Relaxed surfaces of V4C3Au2 (R-3m)

Miller indices refer to the conventional cell with roughly a = 2.9 Å, c = 83.8 Å. A slab's termination, or an adsorbate's site, needn't be the most stable one. Unless it was free, the lattice is the bulk crystal's, which may come from another functional.

A (0001) slab (4 Au, 6 C and 8 V atoms), relaxed in r2SCAN:
18
Lattice="2.9156 0 0 -1.4578 2.5249 0 0 0 40.0578" pbc="T T F"
Au 0 0 7.285
Au 0 1.683 9.699
V 1.458 0.842 11.898
C 0 1.683 12.94
V 0 0 14.173
C 1.458 0.842 15.394
V 0 1.683 16.622
C 0 0 17.843
V 1.458 0.842 18.91
V 0 1.683 21.148
C 0 0 22.215
V 1.458 0.842 23.436
C 0 1.683 24.664
V 0 0 25.885
C 1.458 0.842 27.118
V 0 1.683 28.16
Au 1.458 0.842 30.358
Au 0 0 32.773
